Relaxed crystal structures

NaLuPd2F8 (I422), relaxed in r2SCAN+rVV10:
{"group": "I422", "cell": {"a": 5.399, "c": 10.442}, "sites": [["Na", "2a", 0, 0, 0], ["Lu", "2b", 0, 0, 0.5], ["Pd", "4d", 0, 0.5, 0.25], ["F", "16k", 0.1686, 0.3099, 0.6122]]}

Pd2ZrO6 (P-31m), relaxed in r2SCAN+rVV10:
{"group": "P-31m", "cell": {"a": 5.085, "c": 4.507}, "sites": [["Zr", "1a", 0, 0, 0], ["Pd", "2d", "1/3", "2/3", 0.5], ["O", "6k", 0.3429, 0, 0.2624]]}

Pd2ThO6 (P-31m), relaxed in r2SCAN+rVV10:
{"group": "P-31m", "cell": {"a": 5.157, "c": 5}, "sites": [["Th", "1a", 0, 0, 0], ["Pd", "2d", "1/3", "2/3", 0.5], ["O", "6k", 0.3569, 0, 0.2811]]}

BaPdF4 (P42/mmc), relaxed in r2SCAN+rVV10:
{"group": "P4_2/mmc", "cell": {"a": 6.223, "c": 6.143}, "sites": [["Ba", "2c", 0, 0.5, 0], ["Pd", "2e", 0, 0, 0.25], ["F", "8n", 0.224, 0.224, 0.25]]}

SrPdF4 (P42/mmc), relaxed in r2SCAN+rVV10:
{"group": "P4_2/mmc", "cell": {"a": 5.865, "c": 5.897}, "sites": [["Sr", "2c", 0, 0.5, 0], ["Pd", "2e", 0, 0, 0.25], ["F", "8n", 0.237, 0.237, 0.25]]}

RaPdF4 (P42/mmc), relaxed in r2SCAN+rVV10:
{"group": "P4_2/mmc", "cell": {"a": 6.413, "c": 6.24}, "sites": [["Ra", "2c", 0, 0.5, 0], ["Pd", "2e", 0, 0, 0.25], ["F", "8n", 0.2177, 0.2177, 0.25]]}

BaPdF4 (P42/mmc), relaxed in r2SCAN:
{"group": "P4_2/mmc", "cell": {"a": 6.256, "c": 6.209}, "sites": [["Ba", "2c", 0, 0.5, 0], ["Pd", "2e", 0, 0, 0.25], ["F", "8n", 0.223, 0.223, 0.25]]}

BaPdCl4 (P42/mmc), relaxed in r2SCAN+rVV10:
{"group": "P4_2/mmc", "cell": {"a": 7.053, "c": 7.538}, "sites": [["Ba", "2c", 0, 0.5, 0], ["Pd", "2e", 0, 0, 0.25], ["Cl", "8n", 0.2324, 0.2324, 0.25]]}

PbPd2O6 (P-31m), relaxed in r2SCAN+rVV10:
{"group": "P-31m", "cell": {"a": 5.461, "c": 4.342}, "sites": [["Pb", "1a", 0, 0, 0], ["Pd", "2c", "1/3", "2/3", 0], ["O", "6k", 0.3573, 0, 0.2292]]}

PbPd2O6 (R-3), relaxed in r2SCAN+rVV10:
{"group": "R-3", "cell": {"a": 5.48, "c": 12.445}, "sites": [["Pb", "3a", 0, 0, 0], ["Pd", "6c", 0, 0, 0.3349], ["O", "18f", 0.3604, 0.0047, 0.0793]]}

PdPtSnO6 (R3), relaxed in r2SCAN+rVV10:
{"group": "R3", "cell": {"a": 5.405, "c": 12.576}, "sites": [["Sn", "3a", 0, 0, 0], ["Pd", "3a", 0, 0, 0.334], ["Pt", "3a", 0, 0, 0.6653], ["O", "9b", 0.3447, 0.0029, 0.0766], ["O", "9b", 0.6559, 0.9976, 0.9229]]}

PbPdPtO6 (R3), relaxed in r2SCAN+rVV10:
{"group": "R3", "cell": {"a": 5.519, "c": 12.369}, "sites": [["Pb", "3a", 0, 0, 0], ["Pd", "3a", 0, 0, 0.3342], ["Pt", "3a", 0, 0, 0.6645], ["O", "9b", 0.3607, 0.0056, 0.0783], ["O", "9b", 0.6412, 0.9971, 0.9206]]}

PbPd2O6 (P-31m), relaxed in r2SCAN+rVV10:
{"group": "P-31m", "cell": {"a": 5.156, "c": 4.564}, "sites": [["Pb", "1a", 0, 0, 0], ["Pd", "2d", "1/3", "2/3", 0.5], ["O", "6k", 0.3612, 0, 0.2611]]}
